Relaxed structures: P42/mnm MoO2(001) on Fd-3m Y2Ti2O7(100)

2 cells of MoO2(001) on 1 of Y2Ti2O7(100), with [1-10] along [011]; the film is strained by +2.6% and +2.6% in the plane and −1.4% along its normal. The learned potential PET-MAD placed the film on the substrate, for up to three pairs of terminations. DFT then relaxed up to 6 Å on each side of the interface, with the rest of the substrate held and the rest of the film rigid, and the same atoms of each slab alone.

The interface (18 Mo, 92 O, 16 Ti and 16 Y atoms), relaxed in r2SCAN+rVV10:
142
Lattice="7.1271 0 0 0 7.1271 0 0 0 48" pbc="T T F"
O 1.437 1.555 6.968
O 1.432 5.567 6.972
Y 1.88 3.56 7.894
Ti 1.342 7.125 7.883
O 6.942 0.001 9.015
O 0.252 3.563 9.223
O 2.249 1.294 9.298
O 2.248 5.834 9.301
O 3.549 3.562 9.714
Y 0.084 1.777 10.398
Y 0.085 5.354 10.396
Ti 3.37 1.833 10.575
Ti 3.372 5.287 10.572
O 3.602 0 11.347
O 5.123 2.097 11.533
O 5.124 5.031 11.532
O 0.037 -0.001 11.764
O 2.043 2.11 11.768
O 2.044 5.018 11.768
O 0.022 3.562 12.291
Y 5.338 0.001 12.904
Ti 5.426 3.565 12.879
Y 1.76 0 13.012
Ti 1.798 3.564 13.12
O 3.564 3.564 13.784
O 3.564 0 14.238
O 1.461 2.103 14.238
O 5.666 2.103 14.238
O 1.461 5.024 14.238
O 5.666 5.024 14.238
O 0 0 14.691
Ti 0 1.782 15.498
Y 3.564 1.782 15.498
Ti 0 5.345 15.498
Y 3.564 5.345 15.498
O 0 3.564 16.304
O 1.461 1.461 16.758
O 5.666 1.461 16.758
O 3.564 3.564 16.758
O 1.461 5.666 16.758
O 5.666 5.666 16.758
O 3.564 0 17.211
Ti 1.782 0 18.017
Ti 5.345 0 18.017
Y 1.782 3.564 18.017
Y 5.345 3.564 18.017
O 0 0 18.823
O 2.103 1.461 19.277
O 5.024 1.461 19.277
O 0 3.564 19.277
O 2.103 5.666 19.277
O 5.024 5.666 19.277
O 3.564 3.564 19.731
Y 0 1.782 20.537
Ti 3.564 1.782 20.537
Y 0 5.345 20.537
Ti 3.564 5.345 20.537
O 3.564 0 21.343
O 0 0 21.797
O 2.103 2.103 21.797
O 5.024 2.103 21.797
O 2.103 5.024 21.797
O 5.024 5.024 21.797
O 0 3.564 22.251
Ti 5.334 3.565 22.937
Y 5.316 0.017 23.006
Y 1.787 0.001 23.111
Ti 1.828 3.592 23.1
O 3.58 3.562 23.742
O 3.604 0.029 24.256
O 5.591 2.105 24.34
O 5.613 5.049 24.254
O 1.561 2.093 24.508
O 1.577 5.077 24.47
O 0.035 0.028 24.668
Ti 6.967 5.332 25.423
Ti 6.99 1.838 25.472
Y 3.592 1.856 25.566
Y 3.693 5.358 25.6
O 0.014 3.599 26.225
O 3.882 3.588 26.733
O 5.859 5.856 26.731
O 3.519 0.036 26.977
O 6.104 1.322 26.965
Ti 4.982 0.076 28.091
Y 5.627 3.553 28.081
O 4.62 1.726 28.927
O 5.088 5.63 29.042
O 6.799 3.747 29.975
O 6.816 0.266 30.143
O 3.031 0.035 30.336
O 3.119 3.745 30.297
Mo 3.256 1.897 30.388
Mo 6.575 5.592 30.455
O 1.584 1.936 31.566
O 4.761 1.906 31.593
O 1.114 5.476 31.57
Mo 3.041 5.483 31.633
O 5.088 5.506 31.634
Mo 6.798 1.887 31.654
O 6.733 0.36 32.879
O 6.718 3.475 32.857
O 3.128 3.913 32.894
O 3.114 7.05 32.901
Mo 3.171 1.912 32.961
Mo 6.676 5.459 32.958
Mo 6.73 1.92 34.133
Mo 3.115 5.474 34.132
O 1.582 1.926 34.234
O 4.719 1.917 34.237
O 1.135 5.468 34.234
O 5.138 5.476 34.244
O 6.71 0.358 35.559
Mo 3.143 1.915 35.558
O 6.703 3.475 35.558
O 3.146 3.921 35.559
Mo 6.706 5.479 35.558
O 3.139 7.038 35.558
O 1.591 1.918 36.946
O 4.691 1.911 36.947
O 1.127 5.474 36.947
O 5.155 5.482 36.946
Mo 6.709 1.915 37.115
Mo 3.146 5.479 37.115
O 6.705 0.344 38.322
Mo 3.143 1.913 38.298
O 6.702 3.486 38.324
O 3.142 3.908 38.322
Mo 6.706 5.476 38.298
O 3.139 7.049 38.324
O 1.56 1.917 39.608
O 4.724 1.916 39.61
Mo 6.708 1.911 39.62
O 1.161 5.48 39.61
Mo 3.144 5.474 39.62
O 5.123 5.48 39.608
Mo 3.143 1.915 40.721
Mo 6.706 5.479 40.721
O 3.142 0.069 40.962
O 6.708 0.206 40.953
O 6.706 3.632 40.962
O 3.144 3.77 40.953

The strained slab of P42/mnm MoO2(001) alone (18 Mo and 36 O atoms), relaxed in r2SCAN+rVV10:
54
Lattice="7.1271 0 0 0 7.1271 0 0 0 24" pbc="T T F"
O 3.183 0.086 6.668
O 6.747 0.216 6.667
O 6.747 3.649 6.668
O 3.184 3.78 6.667
Mo 3.183 1.933 6.864
Mo 6.747 5.496 6.864
O 1.608 1.934 7.989
O 4.758 1.932 7.99
Mo 6.747 1.932 8.021
O 1.195 5.496 7.99
Mo 3.183 5.496 8.021
O 5.171 5.497 7.989
O 6.747 0.37 9.291
O 6.746 3.495 9.291
O 3.183 3.933 9.291
O 3.183 7.059 9.291
Mo 3.183 1.932 9.376
Mo 6.747 5.495 9.376
Mo 6.747 1.932 10.524
Mo 3.183 5.496 10.524
O 1.615 1.935 10.638
O 4.752 1.93 10.638
O 1.188 5.494 10.638
O 5.178 5.498 10.638
O 6.751 0.375 11.964
Mo 3.184 1.932 11.962
O 6.744 3.491 11.962
O 3.187 3.938 11.964
Mo 6.747 5.495 11.962
O 3.18 7.055 11.962
O 1.632 1.935 13.35
O 4.732 1.927 13.351
O 1.168 5.491 13.351
O 5.196 5.498 13.35
Mo 6.75 1.932 13.52
Mo 3.187 5.496 13.52
O 6.746 0.361 14.727
Mo 3.184 1.93 14.702
O 6.743 3.502 14.728
O 3.183 3.925 14.727
Mo 6.747 5.493 14.702
O 3.18 7.066 14.728
O 1.601 1.933 16.013
O 4.765 1.933 16.015
Mo 6.749 1.927 16.024
O 1.202 5.496 16.015
Mo 3.185 5.491 16.024
O 5.164 5.497 16.013
Mo 3.184 1.932 17.125
Mo 6.747 5.496 17.125
O 3.183 0.086 17.366
O 6.749 0.223 17.358
O 6.747 3.649 17.366
O 3.186 3.787 17.358

The interface (18 Mo, 92 O, 16 Ti and 16 Y atoms), relaxed in r2SCAN+rVV10:
142
Lattice="7.1271 0 0 0 7.1271 0 0 0 48" pbc="T T F"
O 1.925 5.839 6.993
Y 2.168 3.989 8.247
Ti 1.789 7.102 8.248
O 2.769 1.557 8.733
O 0.155 0.417 8.859
O 0.303 3.689 9.156
O 4.84 6.044 9.296
O 2.008 5.826 9.525
O 3.584 3.689 9.885
Y 6.817 5.609 10.13
Ti 3.458 1.916 10.517
Y 7.096 2.03 10.526
Ti 3.726 5.542 10.568
O 3.562 0.151 11.431
O 5.071 2.2 11.505
O 2.003 2.161 11.553
O 7.112 0.076 11.681
O 5.132 5.122 11.752
O 2.234 5.06 11.902
O 7.118 3.546 12.317
Y 5.387 0.023 13.021
Ti 5.38 3.6 13.028
Ti 1.793 3.687 13.003
Y 1.768 7.095 12.963
O 3.564 3.564 13.807
O 3.564 0 14.261
O 1.461 2.103 14.261
O 5.666 2.103 14.261
O 1.461 5.024 14.261
O 5.666 5.024 14.261
O 0 0 14.715
Ti 0 1.782 15.521
Y 3.564 1.782 15.521
Ti 0 5.345 15.521
Y 3.564 5.345 15.521
O 0 3.564 16.327
O 1.461 1.461 16.781
O 5.666 1.461 16.781
O 3.564 3.564 16.781
O 1.461 5.666 16.781
O 5.666 5.666 16.781
O 3.564 0 17.235
Ti 1.782 0 18.041
Ti 5.345 0 18.041
Y 1.782 3.564 18.041
Y 5.345 3.564 18.041
O 0 0 18.847
O 2.103 1.461 19.301
O 5.024 1.461 19.301
O 0 3.564 19.301
O 2.103 5.666 19.301
O 5.024 5.666 19.301
O 3.564 3.564 19.755
Y 0 1.782 20.561
Ti 3.564 1.782 20.561
Y 0 5.345 20.561
Ti 3.564 5.345 20.561
O 3.564 0 21.367
O 0 0 21.821
O 2.103 2.103 21.821
O 5.024 2.103 21.821
O 2.103 5.024 21.821
O 5.024 5.024 21.821
O 0 3.564 22.274
Y 5.214 7.113 22.936
Ti 1.82 3.53 23.036
Y 1.763 0.133 23.132
Ti 5.385 3.41 23.151
O 3.579 3.589 23.781
O 3.546 0.083 24.248
O 1.468 2.143 24.354
O 5.729 2.116 24.392
O 1.511 5.071 24.369
O 5.641 5.177 24.352
O 0.231 7.122 25.308
Ti 0.013 5.325 25.371
Y 3.579 5.324 25.493
Y 3.607 1.809 25.745
Ti 0.349 1.877 25.981
O 7.122 3.897 26.507
O 4.048 3.696 26.663
O 1.74 1.715 26.947
O 4.007 6.99 26.876
O 6.114 1.453 27.265
Y 5.551 3.494 28.199
Ti 5.064 0.337 28.322
O 5.486 5.651 28.648
O 4.223 1.864 28.894
O 6.351 0.435 30.119
O 6.51 3.688 30.212
O 2.85 0.094 30.305
O 2.82 3.872 30.288
Mo 2.902 2.013 30.38
Mo 6.455 5.644 30.439
O 4.846 5.584 31.504
O 1.275 1.999 31.557
O 4.431 2.046 31.57
Mo 6.462 2.046 31.627
O 0.884 5.642 31.565
Mo 2.849 5.599 31.599
O 2.864 0.031 32.887
O 6.411 0.477 32.851
Mo 2.862 2.018 32.924
O 6.436 3.6 32.861
O 2.842 4.019 32.883
Mo 6.4 5.601 32.882
Mo 6.423 2.034 34.109
Mo 2.837 5.583 34.109
O 1.286 2.027 34.224
O 4.417 2.034 34.222
O 0.838 5.599 34.211
O 4.881 5.595 34.203
O 2.849 0.023 35.552
O 6.42 0.47 35.553
Mo 2.853 2.027 35.552
O 6.413 3.587 35.552
O 2.856 4.034 35.553
Mo 6.417 5.591 35.552
O 1.301 2.031 36.94
O 4.401 2.023 36.941
O 0.837 5.587 36.941
O 4.865 5.594 36.94
Mo 6.419 2.028 37.109
Mo 2.856 5.591 37.109
O 2.849 0.035 38.318
O 6.415 0.457 38.316
Mo 2.853 2.025 38.291
O 6.413 3.598 38.318
O 2.852 4.02 38.316
Mo 6.417 5.589 38.291
O 1.27 2.029 39.602
O 4.434 2.029 39.604
Mo 6.418 2.023 39.613
O 0.871 5.592 39.604
Mo 2.855 5.587 39.613
O 4.833 5.593 39.602
Mo 2.853 2.028 40.715
Mo 6.417 5.591 40.715
O 6.418 0.319 40.947
O 2.855 3.882 40.947
O 2.852 0.181 40.956
O 6.416 3.745 40.956
